Relaxed structures from a DFT study of a Ga dangling bond (backed by three N) near the interface of Al2SiO5 on GaN(0001)

They can include metastable forms and reference structures, such as a clean host or a free molecule. Learned potentials proposed many of the starting structures, and made any amorphous part.

A periodic cell (Al60Ga150H8N150O152Si30), relaxed in HSE06:
550
Lattice="11.037 11.47 0 -11.92 11.47 0 0.5053 -0.5656 23.5528" pbc="T T T"
N -8.335 12.396 0.039
N 3.143 12.396 0.039
N 0.467 1.664 0.068
N 2.694 3.964 0.099
N -3.406 5.552 0.086
N -1.197 7.847 0.076
N -4.244 8.603 0.057
N 7.235 8.603 0.057
N -10.486 10.137 0.052
N 0.993 10.137 0.052
N -2.1 10.872 0.085
N 9.378 10.872 0.085
N 0.025 13.134 0.068
N 2.253 15.434 0.099
N -3.847 17.023 0.086
N -1.639 19.317 0.076
Ga 3.635 7.536 0.541
Ga -3.463 12.197 0.498
Ga 8.016 12.197 0.498
Ga -6.537 12.965 0.499
Ga 4.941 12.965 0.499
Ga -4.349 15.202 0.55
Ga 7.13 15.202 0.55
Ga 3.194 19.006 0.541
Ga 1.418 5.299 0.638
Ga -1.607 6.007 0.622
Ga -4.787 6.823 0.633
Ga -5.632 9.834 0.567
Ga 5.847 9.834 0.567
Ga -8.663 10.558 0.6
Ga 2.816 10.558 0.6
Ga -7.413 15.985 0.587
Ga 4.066 15.985 0.587
Ga 0.977 16.769 0.638
Ga -2.049 17.477 0.622
Ga -5.228 18.293 0.633
Ga -0.795 3.004 0.651
Ga 0.585 8.333 0.665
Ga -2.545 9.082 0.73
Ga -11.813 11.381 0.724
Ga -0.335 11.381 0.724
Ga -9.679 13.663 0.698
Ga 1.8 13.663 0.698
Ga -1.237 14.474 0.651
Ga 0.143 19.803 0.665
Ga -2.986 20.553 0.73
N -3.881 3.74 2.518
N -7.864 7.562 2.538
N 3.615 7.562 2.538
N -5.633 9.881 2.533
N 5.846 9.881 2.533
N -3.451 12.16 2.482
N 8.028 12.16 2.482
N -6.524 12.916 2.481
N 4.954 12.916 2.481
N -4.323 15.21 2.518
N -0.791 2.98 2.597
N 1.426 5.296 2.588
N -1.655 6.04 2.578
N -4.758 6.81 2.588
N 0.561 8.334 2.596
N -2.533 9.101 2.645
N -8.722 10.619 2.561
N 2.756 10.619 2.561
N -11.826 11.379 2.64
N -0.347 11.379 2.64
N -9.629 13.663 2.621
N 1.849 13.663 2.621
N -1.232 14.45 2.597
N -7.411 15.968 2.557
N 4.068 15.968 2.557
N 0.985 16.766 2.588
N -2.096 17.51 2.578
N -5.199 18.28 2.588
N 0.119 19.804 2.596
N -2.975 20.571 2.645
Ga -2.57 2.468 3.176
Ga 2.75 3.998 3.198
Ga -0.337 4.767 3.217
Ga -3.435 5.525 3.185
Ga -6.535 6.289 3.174
Ga 4.944 6.289 3.174
Ga 1.884 7.063 3.237
Ga -1.206 7.817 3.236
Ga -4.325 8.593 3.208
Ga 7.154 8.593 3.208
Ga -7.4 9.34 3.179
Ga 4.079 9.34 3.179
Ga -10.476 10.116 3.24
Ga 1.003 10.116 3.24
Ga -2.13 10.899 3.227
Ga 9.348 10.899 3.227
Ga -5.206 11.658 3.171
Ga 6.273 11.658 3.171
Ga -8.276 12.395 3.199
Ga 3.203 12.395 3.199
Ga -3.011 13.938 3.176
Ga -6.087 14.699 3.164
Ga 5.391 14.699 3.164
Ga 2.308 15.468 3.198
Ga -0.778 16.237 3.217
Ga -3.876 16.995 3.185
Ga 1.442 18.533 3.237
Ga -1.647 19.287 3.236
Ga 0.526 1.701 3.253
Ga 0.085 13.171 3.253
N -2.555 2.464 5.132
N -3.431 5.524 5.143
N -6.532 6.291 5.133
N 4.946 6.29 5.133
N -7.407 9.351 5.144
N 4.072 9.351 5.144
N -5.2 11.653 5.132
N 6.279 11.653 5.132
N -2.997 13.934 5.132
N -6.086 14.7 5.123
N 5.392 14.7 5.123
N -3.873 16.994 5.143
N 0.538 1.696 5.198
N 2.743 3.989 5.156
N -0.335 4.76 5.162
N 1.869 7.063 5.182
N -1.211 7.83 5.181
N -4.322 8.594 5.16
N 7.156 8.594 5.16
N -10.49 10.122 5.187
N 0.988 10.122 5.187
N -2.115 10.892 5.173
N 9.364 10.892 5.173
N -8.288 12.401 5.157
N 3.19 12.401 5.157
N 0.096 13.166 5.198
N 2.302 15.459 5.156
N -0.777 16.23 5.162
N 1.428 18.533 5.182
N -1.652 19.3 5.181
Ga 0.095 -0.089 5.83
Ga 2.311 2.209 5.81
Ga -0.792 2.978 5.787
Ga -3.882 3.737 5.765
Ga 4.511 4.51 5.771
Ga 1.432 5.272 5.794
Ga -1.661 6.037 5.776
Ga -4.771 6.8 5.767
Ga 6.708 6.8 5.767
Ga -7.835 7.568 5.796
Ga 3.644 7.568 5.796
Ga 0.556 8.342 5.827
Ga -2.555 9.1 5.795
Ga 8.924 9.1 5.795
Ga -5.65 9.868 5.788
Ga 5.829 9.868 5.788
Ga -8.723 10.619 5.819
Ga 2.756 10.619 5.819
Ga -0.347 11.381 5.83
Ga -3.438 12.161 5.794
Ga 8.04 12.161 5.794
Ga -6.528 12.926 5.778
Ga 4.951 12.926 5.778
Ga 1.87 13.679 5.81
Ga -1.234 14.448 5.787
Ga -4.323 15.207 5.765
Ga 4.069 15.98 5.771
Ga 0.991 16.742 5.794
Ga -2.103 17.507 5.776
Ga 0.114 19.813 5.827
N -0.784 2.978 7.737
N -3.88 3.733 7.719
N 4.502 4.512 7.724
N 1.434 5.275 7.741
N -1.649 6.039 7.719
N -4.776 6.798 7.718
N 6.703 6.798 7.718
N -7.835 7.564 7.741
N 3.644 7.564 7.741
N -2.55 9.096 7.748
N 8.928 9.095 7.748
N -5.655 9.87 7.742
N 5.824 9.87 7.742
N -3.426 12.159 7.743
N 8.053 12.159 7.743
N -6.539 12.933 7.726
N 4.939 12.933 7.726
N -1.225 14.448 7.737
N -4.321 15.203 7.719
N 4.06 15.982 7.724
N 0.993 16.745 7.741
N -2.091 17.509 7.719
N 0.087 -0.095 7.794
N 2.304 2.204 7.779
N 0.566 8.359 7.779
N -8.732 10.616 7.784
N 2.747 10.616 7.784
N -0.355 11.375 7.794
N 1.863 13.674 7.779
N 0.125 19.829 7.779
Ga -3.429 5.534 8.304
Ga -5.206 11.667 8.343
Ga 6.273 11.667 8.343
Ga -3.87 17.004 8.304
Ga 0.522 1.698 8.39
Ga -2.544 2.475 8.372
Ga 2.751 4.005 8.389
Ga -0.328 4.76 8.354
Ga -6.536 6.281 8.397
Ga 4.943 6.281 8.397
Ga 1.888 7.058 8.385
Ga -1.206 7.825 8.359
Ga -4.327 8.581 8.357
Ga 7.152 8.581 8.357
Ga -7.41 9.328 8.425
Ga 4.068 9.328 8.425
Ga -2.131 10.869 8.421
Ga 9.347 10.869 8.421
Ga -8.28 12.393 8.407
Ga 3.198 12.393 8.407
Ga 0.081 13.168 8.39
Ga -2.986 13.945 8.372
Ga -6.099 14.719 8.36
Ga 5.379 14.719 8.36
Ga 2.31 15.475 8.389
Ga -0.769 16.23 8.354
Ga 1.446 18.528 8.385
Ga -1.648 19.295 8.359
Ga -10.49 10.139 8.469
Ga 0.989 10.139 8.469
N -3.406 5.546 10.23
N -3.848 17.016 10.23
N -2.53 2.492 10.332
N -0.312 4.755 10.304
N 1.893 7.054 10.317
N -1.173 7.812 10.296
N -4.339 8.568 10.297
N 7.14 8.568 10.297
N -5.211 11.698 10.267
N 6.267 11.698 10.267
N -2.972 13.962 10.332
N -6.107 14.736 10.307
N 5.372 14.736 10.307
N -0.754 16.225 10.304
N 1.452 18.524 10.317
N -1.614 19.282 10.296
N 0.503 1.694 10.354
N 2.738 4.005 10.358
N -6.541 6.258 10.356
N 4.938 6.258 10.356
N -7.41 9.298 10.378
N 4.068 9.298 10.378
N -2.171 10.86 10.4
N 9.307 10.86 10.4
N -8.282 12.387 10.377
N 3.197 12.387 10.377
N 0.061 13.164 10.354
N 2.297 15.475 10.358
N -10.502 10.172 10.483
N 0.976 10.172 10.483
Ga -1.649 6.039 10.846
Ga -2.091 17.509 10.846
Ga 2.287 2.205 10.883
Ga -3.882 3.794 10.851
Ga -4.761 6.777 10.883
Ga 6.717 6.777 10.883
Ga 0.58 8.323 10.939
Ga -5.636 9.884 10.895
Ga 5.842 9.884 10.895
Ga -6.517 12.939 10.935
Ga 4.961 12.939 10.935
Ga 1.845 13.675 10.883
Ga -4.323 15.264 10.851
Ga 0.138 19.793 10.939
Ga -0.779 3.007 10.973
Ga 4.497 4.506 11.039
Ga 1.43 5.301 10.954
Ga -2.571 9.019 10.994
Ga 8.908 9.019 10.994
Ga -0.436 11.409 11.042
Ga 11.042 11.409 11.042
Ga -3.483 12.187 10.957
Ga 7.996 12.187 10.957
Ga -1.22 14.477 10.973
Ga 4.055 15.976 11.039
Ga 0.988 16.771 10.954
Ga -7.844 7.521 11.105
Ga 3.635 7.521 11.105
Ga -8.666 10.593 11.108
Ga 2.813 10.593 11.108
H -2.457 8.658 12.479
H -2.898 20.128 12.479
O -5.474 10.341 12.607
O 6.005 10.341 12.607
O 2.232 2.092 12.744
O -3.907 3.83 12.699
O -1.686 5.671 12.69
O -4.63 6.407 12.669
O 0.955 8.186 12.748
O 1.791 13.562 12.744
O -4.348 15.3 12.699
O -2.128 17.141 12.69
O -5.071 17.877 12.669
O 0.513 19.656 12.748
O -3.578 12.559 12.827
O 7.901 12.559 12.827
O -6.466 13.294 12.796
O 5.013 13.294 12.796
O -0.396 0.382 12.895
O -0.373 3.161 12.878
O 4.156 4.162 12.912
O 1.179 5.456 12.855
O 3.557 7.073 12.881
O -8.188 10.457 12.878
O 3.291 10.457 12.878
O -0.837 11.852 12.895
O -0.814 14.631 12.878
O 3.715 15.632 12.912
O 0.738 16.926 12.855
O 3.116 18.543 12.881
Al -4.81 13.736 13.414
Al 6.669 13.736 13.414
Al 0.614 1.781 13.511
Al -0.343 4.835 13.484
Al -3.283 5.431 13.497
Al 0.173 13.251 13.511
Al -0.784 16.305 13.484
Al -3.724 16.901 13.497
Al -8.057 13.712 13.599
Al 3.422 13.712 13.599
Al 2.151 6.65 13.784
Al 1.71 18.12 13.784
Al -2.419 11.661 13.877
Al 9.06 11.661 13.877
O -3.336 10.097 13.999
O 8.143 10.097 13.999
Si -5.021 10.078 14.09
Si 6.458 10.078 14.09
Si 0.553 8.817 14.179
Si 0.111 20.287 14.179
Al -5.118 7.043 14.271
Al 6.361 7.043 14.271
Si 4.279 4.765 14.441
O -10.14 10.196 14.447
O 1.338 10.196 14.447
Si -8.611 10.803 14.376
Si 2.868 10.803 14.376
Si 3.837 16.236 14.441
O -0.982 8.883 14.47
O -1.424 20.353 14.47
O -3.346 7.038 14.606
O -5.524 8.647 14.615
O 5.954 8.647 14.615
O -8.467 12.371 14.646
O 3.012 12.371 14.646
O -3.787 18.508 14.606
O 5.56 5.603 14.829
Al -2.642 8.637 14.838
Al 8.836 8.637 14.838
O 5.118 17.074 14.829
O -2.712 4.486 14.869
O -3.153 15.956 14.869
O 2.954 5.51 15.096
O 1.156 7.534 15.069
O -4.803 13.874 15.086
O 6.676 13.874 15.086
O -7.824 14.723 15.13
O 3.654 14.723 15.13
O 2.512 16.98 15.096
O 0.714 19.004 15.069
O 0.782 1.718 15.184
O -5.434 11.181 15.161
O 6.044 11.181 15.161
O 0.34 13.188 15.184
O -0.282 5.252 15.26
O -0.723 16.722 15.26
O -2.202 12.23 15.456
O 9.277 12.23 15.456
O -7.919 10.288 15.833
O 3.559 10.288 15.833
Si -1.708 4.762 16.025
Si -2.149 16.232 16.025
Al 0.107 6.759 16.429
O -2.862 9.239 16.407
O 8.616 9.239 16.407
Al -0.335 18.229 16.429
Al 1.084 0.841 16.574
Al -6.3 11.095 16.644
Al 5.178 11.095 16.644
Al 0.642 12.311 16.574
Si -5.236 13.908 16.582
Si 6.243 13.908 16.582
Al -8.271 13.87 16.739
Al 3.208 13.87 16.739
O -1.371 3.375 16.849
O -6.599 12.987 16.838
O 4.879 12.987 16.838
O -1.812 14.845 16.849
O -10.693 10.595 16.883
O 0.785 10.595 16.883
O 1.768 3.515 16.962
Al 2.779 5.041 16.962
O -1.775 6.115 16.954
Al -2.424 12.824 17.006
Al 9.055 12.824 17.006
O 1.326 14.985 16.962
Al 2.337 16.511 16.962
O -2.216 17.585 16.954
O -5.318 15.355 17.232
O 6.16 15.355 17.232
O -9.213 12.46 17.301
O 2.265 12.46 17.301
O 1.471 6.187 17.415
O -0.304 8.164 17.385
Al -8.812 10.643 17.383
Al 2.667 10.643 17.383
O 1.029 17.657 17.415
O -0.746 19.634 17.385
O -4.132 13.085 17.537
O 7.346 13.085 17.537
Al 0.232 3.247 17.69
O 4.006 3.882 17.744
O 3.896 6.607 17.699
Al -0.21 14.717 17.69
O 3.565 15.352 17.744
O 3.454 18.077 17.699
O -4.764 6.771 17.753
O 6.715 6.771 17.753
Si -3.325 9.7 17.825
Si 8.153 9.7 17.825
O -4.935 10.134 17.768
O 6.543 10.134 17.768
O -0.169 1.394 17.873
O -0.61 12.864 17.873
Si 0.407 9.431 17.966
Si -0.034 20.901 17.966
Al -3.04 6.731 18.228
O -9.443 9.056 18.186
O 2.036 9.056 18.186
O -7.256 10.8 18.204
O 4.222 10.8 18.204
O -2.541 11.188 18.224
O 8.937 11.188 18.224
Al -3.481 18.201 18.228
Si -6.157 6.891 18.532
Si 5.322 6.891 18.532
Al 2.419 7.324 18.451
Al 1.977 18.794 18.451
Al -6.366 15.548 18.601
Al 5.113 15.548 18.601
O -3.02 8.442 18.807
O 8.458 8.442 18.807
O -0.159 4.099 19.149
O -0.601 15.569 19.149
Al -6.032 10.054 19.214
Al 5.447 10.054 19.214
O -0.222 10.202 19.201
Al -1.162 11.623 19.247
Al 10.317 11.623 19.247
O -0.664 21.672 19.201
O -2.635 5.312 19.273
O -6.507 8.3 19.276
O 4.971 8.3 19.276
O -3.077 16.782 19.273
Al -4.38 13.201 19.399
Al 7.099 13.201 19.399
O -2.313 2.546 19.464
O -2.754 14.016 19.464
O 5.371 5.579 19.558
O -5.725 14.285 19.649
O 5.753 14.285 19.649
O 4.93 17.049 19.558
Si -1.706 4.089 19.66
Si -2.147 15.559 19.66
O -4.818 11.55 19.98
O 6.66 11.55 19.98
O 2.07 6.959 20.054
O 1.629 18.429 20.054
O -0.789 0.903 20.899
O -1.23 12.373 20.899
O -6.129 10.018 21.076
O 5.349 10.018 21.076
O 1.42 2.57 21.327
O -1.341 3.817 21.289
O 2.323 4.728 21.326
O -2.087 7.302 21.318
O -10.178 11.096 21.317
O 1.3 11.096 21.317
O -4.256 13.455 21.349
O 7.223 13.455 21.349
O 0.978 14.04 21.327
O -1.782 15.287 21.289
O 1.881 16.198 21.326
O -2.529 18.772 21.318
O -5.13 7.491 21.36
O 6.348 7.491 21.36
O -8.556 9.039 21.379
O 2.923 9.039 21.379
O -3.446 9.839 21.353
O 8.032 9.839 21.353
O -7.312 14.094 21.425
O 4.167 14.094 21.425
Al -2.039 2.147 21.531
Al -5.82 5.873 21.518
Al 5.659 5.873 21.518
O 0.299 6.033 21.49
Si 2.407 6.358 21.504
O 4.044 6.68 21.514
Al -6.874 8.435 21.542
Al 4.604 8.435 21.542
O 0.231 8.649 21.469
Si -4.725 10.792 21.482
Si 6.753 10.791 21.482
Al -2.481 13.617 21.531
Si -5.681 14.408 21.52
Si 5.798 14.408 21.52
O -5.231 15.95 21.509
O 6.248 15.951 21.509
O -0.143 17.503 21.49
Si 1.966 17.828 21.504
O 3.603 18.15 21.514
O -0.211 20.119 21.469
Al 0.467 4.235 21.598
Al 0.025 15.705 21.598
Al -3.553 8.127 21.713
Al 7.926 8.127 21.713
Al 0.831 0.992 21.765
Al 3.05 3.21 21.808
Si -9.961 9.591 21.832
Si 1.518 9.591 21.832
Al 0.39 12.462 21.765
Al 2.608 14.68 21.808
Si -0.603 7.318 21.875
Si -1.045 18.788 21.875
H -2.94 5.002 22.62
H -1.59 10.225 22.621
H 9.889 10.225 22.621
H -7.883 11.832 22.574
H 3.595 11.832 22.574
H -3.381 16.472 22.62
N -4.744 11.126 23.254
N 6.735 11.126 23.254
N -2.012 1.933 23.43
N 2.313 6.525 23.381
N -2.453 13.403 23.43
N -5.606 14.161 23.424
N 5.873 14.161 23.424
N 1.871 17.995 23.381
N 0.211 4.173 23.53
N -6.008 5.716 23.541
N 5.471 5.716 23.541
N -6.851 8.741 23.504
N 4.628 8.741 23.504
N -0.23 15.643 23.53
